Relaxed structures: SrMgAg5

Films of SrMgAg5 with (100) faces were cut to different thicknesses. Each has the bulk's composition, and bare surfaces. The in-plane lattice was held at the bulk's, and all atoms relaxed.

The (100) surface of SrMgAg5 (I-4m2), 3.6 Å film, relaxed in r2SCAN:
7
Lattice="7.2653 0 0 0 5.4846 0 0 0 15.7856" pbc="T T F"
Ag 2.23 0.032 6.523
Ag 5.035 0.032 6.523
Ag 0 1.306 7.893
Sr 3.633 2.763 7.893
Mg 0 4.03 7.893
Ag 2.23 0.032 9.263
Ag 5.035 0.032 9.263

The (100) surface of SrMgAg5 (I-4m2), 3.6 Å film, relaxed in PBEsol:
7
Lattice="7.1831 0 0 0 5.421 0 0 0 15.7856" pbc="T T F"
Ag 2.203 0.036 6.535
Ag 4.98 0.036 6.535
Ag 0 1.282 7.893
Sr 3.592 2.729 7.893
Mg 0 3.977 7.893
Ag 2.203 0.036 9.25
Ag 4.98 0.036 9.25

The (100) surface of SrMgAg5 (I-4m2), 7.2 Å film, relaxed in r2SCAN:
14
Lattice="7.2653 0 0 0 5.4846 0 0 0 19.3771" pbc="T T F"
Ag 2.202 0.049 6.599
Ag 5.063 0.049 6.599
Sr 3.633 2.766 7.642
Mg 0 4.07 7.865
Ag 0 1.316 8
Ag 2.184 5.473 9.377
Ag 5.081 5.473 9.377
Ag 1.449 2.73 10
Ag 5.817 2.73 10
Ag 3.633 4.058 11.377
Mg 3.633 1.328 11.512
Sr 0 0.024 11.736
Ag 1.431 2.791 12.779
Ag 5.835 2.791 12.779

The (100) surface of SrMgAg5 (I-4m2), 7.2 Å film, relaxed in PBEsol:
14
Lattice="7.1831 0 0 0 5.421 0 0 0 19.3771" pbc="T T F"
Ag 2.178 0.063 6.626
Ag 5.005 0.063 6.626
Sr 3.592 2.741 7.679
Mg 0 4.01 7.862
Ag 0 1.288 8.025
Ag 2.164 5.404 9.375
Ag 5.019 5.404 9.375
Ag 1.428 2.693 10.002
Ag 5.755 2.693 10.002
Ag 3.592 3.998 11.353
Mg 3.592 1.3 11.515
Sr 0 0.031 11.698
Ag 1.414 2.774 12.751
Ag 5.769 2.774 12.751

The (100) surface of SrMgAg5 (I-4m2), 10.8 Å film, relaxed in r2SCAN:
21
Lattice="7.2653 0 0 0 5.4846 0 0 0 22.9685" pbc="T T F"
Ag 2.191 0.052 6.552
Ag 5.074 0.052 6.552
Sr 3.633 2.758 7.706
Mg 0 4.073 7.876
Ag 0 1.313 8.008
Ag 2.238 5.471 9.302
Ag 5.027 5.471 9.302
Ag 1.433 2.742 10.068
Ag 5.832 2.742 10.068
Mg 3.633 1.389 11.484
Ag 3.633 4.117 11.484
Sr 0 5.476 11.484
Ag 1.433 2.742 12.9
Ag 5.832 2.742 12.9
Ag 2.238 5.471 13.667
Ag 5.027 5.471 13.667
Ag 0 1.313 14.961
Mg 0 4.073 15.092
Sr 3.633 2.758 15.262
Ag 2.191 0.052 16.416
Ag 5.074 0.052 16.416

The (100) surface of SrMgAg5 (I-4m2), 10.8 Å film, relaxed in PBEsol:
21
Lattice="7.1831 0 0 0 5.421 0 0 0 22.9685" pbc="T T F"
Ag 2.167 0.072 6.601
Ag 5.016 0.072 6.601
Sr 3.592 2.733 7.753
Mg 0 4.017 7.895
Ag 0 1.289 8.05
Ag 2.211 5.401 9.327
Ag 4.973 5.401 9.327
Ag 1.417 2.706 10.082
Ag 5.766 2.706 10.082
Mg 3.592 1.366 11.484
Ag 3.592 4.063 11.484
Sr 0 5.407 11.484
Ag 1.417 2.706 12.886
Ag 5.766 2.706 12.886
Ag 2.211 5.401 13.642
Ag 4.973 5.401 13.642
Ag 0 1.289 14.918
Mg 0 4.017 15.074
Sr 3.592 2.733 15.215
Ag 2.167 0.072 16.367
Ag 5.016 0.072 16.367
